Relaxed structures from a DFT study of the midpoint of the slip by 1/6[11-2] on (111) in a random fcc Al0.833Ag0.167 alloy

They can include metastable forms and reference structures, such as a clean host or a free molecule. Learned potentials proposed many of the starting structures, and made any amorphous part.

The alloy (Ag12Al60), relaxed in r2SCAN with the slip held at 50% of its length:
72
Lattice="8.5283 -4.9238 0 0 9.8476 0 -0.7107 0.4103 14.0078" pbc="T T T"
Al 6.397 -3.675 1.311
Al 4.943 -1.249 1.302
Al 7.822 -1.212 1.273
Al 0.686 1.24 1.289
Ag 3.523 1.226 1.314
Al 2.121 3.697 1.299
Al 7.809 3.715 1.343
Al 3.578 6.117 1.322
Al 0.742 6.167 1.268
Al 2.113 8.596 1.301
Ag 6.436 1.204 1.38
Al 4.961 3.688 1.364
Al 7.835 -2.883 3.623
Al 2.121 2.043 3.637
Al 7.828 2.049 3.623
Al 4.962 2.059 3.627
Al 0.706 4.506 3.615
Al 3.519 4.518 3.644
Al 6.383 4.523 3.63
Al 2.126 6.971 3.598
Al 0.691 9.432 3.625
Ag 3.543 -0.404 3.702
Al 6.413 -0.432 3.653
Ag 4.994 6.954 3.679
Al 4.989 0.428 5.942
Al 7.82 0.406 5.942
Al 0.694 2.865 5.949
Ag 6.349 2.874 5.943
Al 2.13 5.325 5.948
Al 7.818 5.326 5.939
Ag 0.715 7.769 5.922
Al 6.415 -2.067 5.959
Al 2.11 0.414 5.966
Al 3.535 2.867 5.954
Al 4.96 5.322 5.971
Al 3.546 7.789 5.973
Ag 5.019 -1.208 8.19
Al 6.41 -3.691 8.26
Al 7.833 -1.205 8.275
Al 3.538 1.207 8.264
Al 6.401 1.232 8.28
Al 0.686 1.251 8.274
Al 2.158 3.699 8.275
Al 4.974 3.667 8.295
Al 7.818 3.699 8.281
Al 3.587 6.147 8.261
Al 0.731 6.16 8.278
Ag 2.101 8.618 8.287
Al 7.836 -2.9 10.594
Al 0.725 -0.394 10.575
Al 6.382 -0.439 10.582
Al 7.802 2.032 10.563
Al 2.136 2.069 10.61
Al 4.979 2.067 10.598
Al 0.701 4.516 10.573
Al 3.55 4.525 10.596
Al 6.416 4.516 10.58
Ag 4.985 6.929 10.601
Al 2.15 6.972 10.571
Ag 3.569 -0.334 10.668
Ag 0.736 7.794 12.834
Al 7.851 -4.514 12.925
Al 6.418 -2.072 12.912
Al 2.131 0.438 12.945
Al 5.001 0.413 12.95
Al 7.804 0.401 12.87
Al 0.686 2.892 12.887
Al 3.543 2.913 12.949
Ag 6.365 2.916 12.878
Al 2.124 5.34 12.923
Al 3.565 7.786 12.942
Al 4.975 5.341 12.979

The alloy (Ag12Al60), relaxed in r2SCAN with the slip held at 50% of its length:
72
Lattice="8.5283 -4.9238 0 0 9.8476 0 0 -0.8206 14.0239" pbc="T T T"
Al 2.816 -1.663 1.224
Al 5.678 -1.617 1.204
Al 1.369 0.838 1.223
Ag 4.195 0.763 1.159
Ag 7.162 0.81 1.158
Al 5.675 3.236 1.221
Al 0.001 3.292 1.225
Al 2.867 3.293 1.207
Al 8.51 3.304 1.221
Al 1.47 5.743 1.228
Al 7.085 -4.07 1.265
Al 4.303 5.736 1.253
Al 5.7 0.816 3.513
Al 7.13 -1.697 3.64
Ag 4.254 -1.577 3.643
Al 0.016 0.791 3.645
Al 2.844 0.827 3.607
Al 8.525 0.795 3.579
Al 1.432 3.264 3.609
Al 4.248 3.292 3.616
Al 7.075 3.305 3.604
Al 2.842 5.731 3.621
Al 1.386 8.206 3.605
Ag 5.666 5.736 3.729
Al 5.698 -0.81 5.916
Al 1.411 1.634 5.944
Al 4.263 1.623 5.917
Ag 7.06 1.637 5.919
Al 0.002 4.102 5.919
Al 2.842 4.077 5.937
Ag 1.424 6.559 5.907
Al -0.001 9.02 5.945
Al 7.121 -3.289 5.961
Al 2.826 -0.813 5.951
Al 5.666 4.084 5.972
Al 4.242 6.57 5.981
Ag 5.728 -2.434 8.209
Al 7.114 4.922 8.245
Al 1.4 0.025 8.271
Al 4.256 -0.025 8.252
Al 7.117 0.006 8.266
Al 5.687 2.431 8.284
Al 0.018 2.495 8.265
Al 2.875 2.457 8.264
Al 1.442 4.928 8.256
Al 4.291 4.913 8.254
Al -0.001 7.393 8.283
Ag 2.8 7.392 8.303
Al 7.098 -1.666 10.586
Al 0.026 0.801 10.594
Al 2.858 0.84 10.594
Al 5.687 0.834 10.574
Al 8.511 0.797 10.558
Al 1.413 3.294 10.575
Al 4.251 3.305 10.58
Al 7.116 3.287 10.565
Al 2.851 5.745 10.567
Ag 5.707 5.685 10.592
Al 1.426 8.223 10.587
Ag 4.287 -1.585 10.654
Ag 7.081 1.692 12.845
Al 7.114 -3.296 12.923
Al 2.838 -0.813 12.915
Al 5.692 -0.804 12.916
Al 8.516 -0.834 12.889
Al 1.406 1.65 12.91
Al 4.246 1.688 12.889
Al 2.846 4.106 12.919
Ag 1.466 6.553 12.88
Al 4.287 6.557 12.937
Al 0.021 9.032 12.933
Al 5.685 4.116 12.954

The alloy (Ag12Al60), relaxed in r2SCAN with the slip held at 50% of its length:
72
Lattice="8.5283 -4.9238 0 0 9.8476 0 0.7107 0.4103 14.0149" pbc="T T T"
Al 5.664 -1.641 1.204
Al 8.533 -1.628 1.217
Al 1.392 0.833 1.202
Ag 4.217 0.822 1.172
Ag 7.125 0.789 1.23
Al 2.845 3.294 1.209
Al 5.69 3.265 1.218
Al 8.529 3.286 1.197
Al 1.447 5.739 1.206
Al 4.276 5.718 1.202
Al 7.12 5.761 1.19
Al 2.82 8.2 1.196
Al 8.57 -3.29 3.534
Al 5.655 1.641 3.512
Al 8.51 1.623 3.506
Al 2.834 1.657 3.52
Al 1.434 4.111 3.543
Al 4.27 4.12 3.542
Al 7.115 4.092 3.507
Al 2.828 6.551 3.499
Ag 5.73 6.56 3.501
Al 1.388 9.015 3.494
Ag 4.197 -0.824 3.579
Al 7.118 -0.843 3.584
Al 4.984 -2.067 5.913
Al 7.838 -2.054 5.943
Al 0.679 0.402 5.923
Al 3.54 0.435 5.94
Al 6.422 0.434 5.902
Al 2.113 2.85 5.935
Al 4.949 2.841 5.923
Ag 7.786 2.875 5.928
Al 0.721 5.341 5.917
Al 3.521 5.293 5.94
Al 6.361 5.321 5.913
Ag 2.168 7.799 5.876
Al 7.83 -3.694 8.24
Ag 6.432 -1.224 8.195
Al 4.995 6.137 8.228
Ag 3.526 -1.224 8.275
Al 4.98 1.207 8.258
Al 7.838 1.237 8.267
Al 2.111 1.258 8.258
Al 0.719 3.728 8.253
Al 3.568 3.692 8.26
Al 6.391 3.667 8.259
Al 2.142 6.166 8.267
Al 0.723 8.629 8.263
Al 7.833 4.516 10.544
Ag 6.415 -2.933 10.615
Al 2.14 -0.393 10.565
Al 7.81 -0.426 10.573
Al 0.731 2.034 10.58
Al 3.56 2.062 10.586
Al 6.408 2.065 10.565
Al 2.114 4.527 10.569
Al 4.957 4.526 10.564
Al 0.704 6.962 10.568
Al 3.56 6.98 10.559
Ag 5 -0.359 10.655
Al 5 -2.056 12.923
Al 7.826 -2.055 12.911
Al 0.739 0.405 12.896
Al 3.561 0.426 12.908
Al 6.415 0.431 12.913
Al 2.108 2.884 12.901
Al 4.956 2.912 12.881
Ag 7.788 2.915 12.856
Al 0.694 5.335 12.887
Al 3.541 5.329 12.899
Al 6.39 5.329 12.924
Ag 2.179 7.794 12.874

The alloy (Ag12Al60), relaxed in r2SCAN with the slip held at 50% of its length:
72
Lattice="8.5283 -4.9238 0 0 9.8476 0 -0.7107 0.4103 14.0123" pbc="T T T"
Ag 4.202 0.828 1.128
Al 7.107 -4.085 1.176
Al 5.663 -1.639 1.181
Al 1.383 0.821 1.191
Ag 7.137 0.779 1.227
Al 0.009 3.288 1.197
Al 2.847 3.296 1.2
Al 5.684 3.27 1.213
Al 1.459 5.739 1.206
Al 4.284 5.723 1.188
Al -0.004 8.211 1.207
Al 2.831 8.207 1.206
Al 7.123 -0.845 3.541
Al 0.015 1.625 3.51
Al 2.842 1.64 3.522
Al 5.671 1.638 3.49
Al 1.433 4.083 3.516
Al 4.254 4.105 3.525
Al 7.09 4.115 3.497
Al -0.002 6.554 3.496
Al 2.843 6.555 3.486
Ag 5.692 6.556 3.516
Al 1.394 9.023 3.497
Ag 4.237 -0.79 3.559
Al 7.15 -2.479 5.85
Al 5.684 0.014 5.816
Al 1.415 2.459 5.824
Ag 7.045 2.474 5.791
Al -0.019 4.919 5.826
Al 2.834 4.911 5.846
Ag 1.425 7.348 5.767
Al 4.275 7.365 5.845
Al 0.009 9.829 5.819
Al 2.812 0.01 5.867
Al 4.246 2.47 5.861
Al 5.678 4.92 5.867
Ag 5.046 -1.226 8.168
Al 7.85 -1.198 8.233
Al 0.673 1.25 8.216
Al 6.425 1.254 8.243
Al 2.145 3.677 8.246
Al 3.564 6.134 8.238
Al 0.732 6.169 8.241
Al 6.396 6.15 8.214
Al 3.562 1.212 8.258
Al 4.959 3.67 8.275
Al 7.806 3.702 8.263
Ag 2.097 8.63 8.273
Al 6.397 -0.426 10.548
Al 6.413 4.509 10.548
Al 7.838 -2.889 10.561
Al 0.713 -0.395 10.557
Ag 3.588 -0.356 10.634
Al 7.815 2.038 10.561
Al 2.129 2.062 10.568
Al 4.983 2.072 10.572
Al 0.697 4.524 10.551
Al 3.526 4.521 10.556
Ag 5.002 6.916 10.574
Al 2.132 6.983 10.557
Al 7.839 -4.518 12.886
Al 3.584 -2.06 12.905
Al 6.408 -2.059 12.89
Al 2.133 0.418 12.883
Al 4.996 0.427 12.9
Al 7.809 0.41 12.875
Al 0.685 2.881 12.877
Al 3.526 2.917 12.865
Ag 6.363 2.907 12.874
Al 2.123 5.34 12.887
Al 4.973 5.332 12.908
Ag 0.759 7.805 12.895

The alloy (Ag12Al60), relaxed in r2SCAN with the slip held at 50% of its length:
72
Lattice="8.5283 -4.9238 0 0 9.8476 0 0 -0.8206 14.0108" pbc="T T T"
Ag 4.203 0.83 1.141
Al 7.099 -4.092 1.163
Al 2.838 -1.633 1.205
Al 5.66 -1.64 1.17
Al 1.382 0.826 1.18
Ag 7.134 0.776 1.219
Al 0.003 3.289 1.187
Al 2.852 3.292 1.189
Al 5.69 3.267 1.211
Al 8.526 3.298 1.217
Al 1.46 5.742 1.196
Al 4.283 5.712 1.182
Ag 5.69 -3.3 3.507
Al 7.118 -0.851 3.535
Al 1.401 -0.82 3.502
Ag 4.26 -0.802 3.545
Al 0.013 1.625 3.496
Al 2.852 1.64 3.51
Al 5.671 1.642 3.471
Al 8.519 1.629 3.472
Al 1.424 4.09 3.513
Al 4.245 4.113 3.511
Al 7.084 4.12 3.493
Al 2.844 6.554 3.479
Ag 7.059 2.463 5.749
Al 8.523 -4.927 5.821
Al 7.12 -2.49 5.832
Al 2.827 0.013 5.833
Al 5.699 0.015 5.81
Al 8.518 -0.009 5.811
Al 1.413 2.451 5.83
Al 4.254 2.467 5.817
Al 2.845 4.912 5.834
Al 5.67 4.931 5.847
Ag 1.425 7.335 5.754
Al 4.259 -2.464 5.861
Ag 5.743 -1.655 8.085
Ag 2.782 -1.623 8.118
Al 4.259 0.808 8.124
Al 0.037 3.319 8.133
Al 5.681 3.267 8.133
Al 8.5 3.273 8.096
Al 7.136 -4.127 8.171
Al 1.412 0.845 8.176
Al 7.111 0.822 8.161
Al 2.877 3.301 8.152
Al 1.423 5.749 8.185
Al 4.296 5.75 8.189
Al 7.121 -1.642 10.522
Al 5.699 0.835 10.538
Al 1.414 3.276 10.534
Al 4.26 3.293 10.533
Al 7.107 3.283 10.493
Al 1.404 8.208 10.496
Ag 4.266 -1.602 10.612
Al 0.026 0.803 10.584
Al 2.869 0.838 10.552
Al 8.524 0.812 10.57
Al 2.83 5.72 10.57
Ag 5.712 5.735 10.604
Al 7.114 -3.281 12.891
Al 2.843 -0.805 12.861
Al 5.699 -0.808 12.866
Al 8.51 -0.815 12.857
Al 1.395 1.657 12.873
Al 4.256 1.673 12.862
Ag 7.089 1.685 12.879
Al 2.837 4.089 12.871
Al 5.682 4.092 12.894
Ag 1.472 6.583 12.908
Al 4.281 6.555 12.902
Al 0.02 9.02 12.87

The alloy (Ag12Al60), relaxed in r2SCAN with the slip held at 50% of its length:
72
Lattice="8.5283 -4.9238 0 0 9.8476 0 0.7107 0.4103 14.0127" pbc="T T T"
Ag 4.221 0.817 1.132
Al 5.661 -1.645 1.17
Al 8.528 -1.627 1.169
Al 1.379 0.829 1.173
Ag 7.143 0.795 1.198
Al 2.842 3.281 1.182
Al 5.683 3.26 1.181
Al 8.537 3.297 1.19
Al 1.454 5.744 1.196
Al 4.274 5.713 1.161
Al 7.099 5.763 1.172
Al 2.838 8.209 1.188
Al 8.537 -3.295 3.486
Al 7.123 -0.837 3.52
Al 2.843 1.633 3.5
Al 5.677 1.64 3.468
Al 8.525 1.638 3.48
Al 1.424 4.096 3.502
Al 4.243 4.101 3.497
Al 7.093 4.109 3.474
Ag 5.685 6.54 3.534
Al 2.838 6.561 3.469
Al 1.401 9.031 3.484
Ag 4.259 -0.805 3.555
Al 7.125 -2.473 5.819
Al 2.824 0.005 5.823
Al 5.696 0.018 5.799
Al 8.523 -0.003 5.806
Al 1.407 2.452 5.82
Al 4.251 2.456 5.814
Ag 7.059 2.468 5.777
Al 2.837 4.908 5.812
Al 5.669 4.915 5.827
Al 8.532 4.911 5.798
Ag 1.429 7.352 5.761
Al 4.26 7.383 5.842
Ag 5.737 -1.614 8.088
Al 1.404 0.846 8.142
Al 4.253 0.804 8.129
Al 7.118 0.824 8.138
Al 2.861 3.288 8.133
Al 5.689 3.257 8.14
Al 8.531 3.281 8.123
Al 1.426 5.745 8.139
Al 4.281 5.736 8.131
Al 7.133 5.739 8.112
Ag 2.804 8.21 8.13
Al 8.548 -1.616 8.15
Al 8.492 1.607 10.446
Al 5.677 1.661 10.447
Al 7.146 4.089 10.421
Ag 5.746 6.511 10.445
Al 1.423 9.029 10.444
Al 8.587 -3.296 10.484
Ag 4.247 -0.781 10.522
Al 7.088 -0.84 10.477
Al 2.857 1.685 10.452
Al 1.399 4.132 10.462
Al 4.267 4.132 10.454
Al 2.831 6.555 10.453
Al 6.426 0.43 12.844
Al 4.942 2.886 12.824
Al 5.009 -2.067 12.856
Al 7.816 -2.05 12.88
Al 0.71 0.408 12.878
Al 3.553 0.438 12.863
Al 2.094 2.873 12.857
Ag 7.808 2.915 12.853
Al 3.522 5.305 12.887
Al 6.38 5.331 12.865
Al 0.72 5.352 12.86
Ag 2.216 7.827 12.851
